Relaxed structures: Fm-3m Li3Sb(111) on Fm-3m Mg2Ge(111)

2 cells of Li3Sb(111) on 2 of Mg2Ge(111), with [1-10] along [10-1]; the film is strained by −2.8% and −2.8% in the plane and −0.1% along its normal. The learned potential PET-MAD placed the film on the substrate, for up to three pairs of terminations. DFT then relaxed up to 6 Å on each side of the interface, with the rest of the substrate held and the rest of the film rigid, and the same atoms of each slab alone.

The interface (14 Ge, 36 Li, 28 Mg and 12 Sb atoms), relaxed in r2SCAN+rVV10:
90
Lattice="4.4848 0 0 0 7.7679 0 0 0 60.48" pbc="T T F"
Mg 4.484 2.59 6.957
Mg 2.242 6.474 6.957
Ge 4.483 0 7.659
Ge 2.241 3.884 7.659
Mg 2.243 1.295 8.658
Mg 0.001 5.179 8.658
Mg 0.001 0 10.456
Mg 2.244 3.884 10.456
Ge 2.243 1.295 11.397
Ge 0 5.179 11.397
Mg 0 2.589 12.297
Mg 2.242 6.473 12.297
Mg 2.242 1.295 14.127
Mg 0 5.179 14.127
Ge 0 2.589 15.043
Ge 2.242 6.473 15.043
Mg 0 0 15.958
Mg 2.242 3.884 15.958
Mg 0 2.589 17.789
Mg 2.242 6.473 17.789
Ge 0 0 18.705
Ge 2.242 3.884 18.705
Mg 2.242 1.295 19.62
Mg 0 5.179 19.62
Mg 0 0 21.451
Mg 2.242 3.884 21.451
Ge 2.242 1.295 22.367
Ge 0 5.179 22.367
Mg 0 2.589 23.282
Mg 2.242 6.473 23.282
Mg 2.242 1.295 25.113
Mg 0 5.179 25.113
Ge 4.484 2.592 26.018
Ge 2.241 6.467 26.023
Mg 4.483 0.001 26.938
Mg 2.241 3.876 26.956
Mg 4.483 2.596 28.739
Mg 2.24 6.45 28.755
Ge 4.482 0.011 29.675
Ge 2.24 3.855 29.744
Mg 2.239 1.197 30.556
Mg 4.482 5.256 30.612
Li 4.479 2.611 31.847
Li 2.239 4.053 32.414
Li 4.481 7.677 32.407
Sb 2.237 1.371 33.429
Sb 4.481 5.147 33.504
Li 2.24 6.515 34.197
Li 4.479 2.589 34.477
Li 2.236 3.961 35.223
Li 0.001 7.707 35.31
Li 2.238 1.324 36.255
Li 4.478 5.163 36.291
Sb 4.479 2.59 37.215
Sb 2.235 6.489 37.151
Li 4.478 0.011 38.13
Li 2.235 3.895 38.13
Li 2.235 1.306 39.071
Li 4.478 5.189 39.071
Li 4.478 2.6 40.012
Li 2.235 6.484 40.012
Sb 4.478 0.011 40.953
Sb 2.235 3.895 40.953
Li 2.235 1.306 41.894
Li 4.478 5.189 41.894
Li 4.478 2.6 42.835
Li 2.235 6.484 42.835
Li 4.478 0.011 43.775
Li 2.235 3.895 43.775
Sb 2.235 1.306 44.716
Sb 4.478 5.189 44.716
Li 4.478 2.6 45.657
Li 2.235 6.484 45.657
Li 4.478 0.011 46.598
Li 2.235 3.895 46.598
Li 2.235 1.306 47.539
Li 4.478 5.189 47.539
Sb 4.478 2.6 48.48
Sb 2.235 6.484 48.48
Li 2.238 3.912 49.377
Li 4.484 7.766 49.478
Li 2.248 1.405 50.324
Li 0 5.093 50.343
Li 2.241 6.509 51.16
Li 0 2.546 51.509
Sb 2.241 3.945 52.142
Sb 4.482 7.709 52.436
Li 0 4.979 53.058
Li 2.237 1.482 53.195
Li 2.242 6.456 53.602

The strained slab of Fm-3m Li3Sb(111) alone (36 Li and 12 Sb atoms), relaxed in r2SCAN+rVV10:
48
Lattice="4.4848 0 0 0 7.7679 0 0 0 34.56" pbc="T T F"
Li 4.482 2.633 6.489
Li 4.484 7.617 6.909
Li 2.239 4.115 7.012
Sb 2.239 1.391 7.663
Sb 4.481 5.138 7.939
Li 2.238 6.547 8.573
Li 4.481 2.571 8.954
Li 2.24 4.015 9.703
Li 4.477 7.644 9.789
Li 2.234 1.332 10.626
Li 4.479 5.14 10.729
Sb 2.234 6.493 11.576
Sb 4.475 2.573 11.656
Li 4.474 0.002 12.556
Li 2.232 3.886 12.556
Li 2.232 1.297 13.497
Li 4.474 5.181 13.497
Li 4.474 2.591 14.438
Li 2.232 6.476 14.438
Sb 4.474 0.002 15.378
Sb 2.232 3.886 15.378
Li 2.232 1.297 16.319
Li 4.474 5.181 16.319
Li 4.474 2.591 17.26
Li 2.232 6.476 17.26
Li 4.474 0.002 18.201
Li 2.232 3.886 18.201
Sb 2.232 1.297 19.142
Sb 4.474 5.181 19.142
Li 4.474 2.591 20.083
Li 2.232 6.476 20.083
Li 4.474 0.002 21.023
Li 2.232 3.886 21.023
Li 2.232 1.297 21.964
Li 4.474 5.181 21.964
Sb 4.474 2.591 22.905
Sb 2.232 6.476 22.905
Li 2.235 3.903 23.803
Li 4.481 7.757 23.904
Li 2.244 1.397 24.75
Li 4.481 5.085 24.769
Li 2.238 6.5 25.585
Li 4.482 2.538 25.934
Sb 2.238 3.936 26.568
Sb 4.479 7.7 26.862
Li 4.482 4.97 27.483
Li 2.234 1.473 27.62
Li 2.238 6.447 28.027
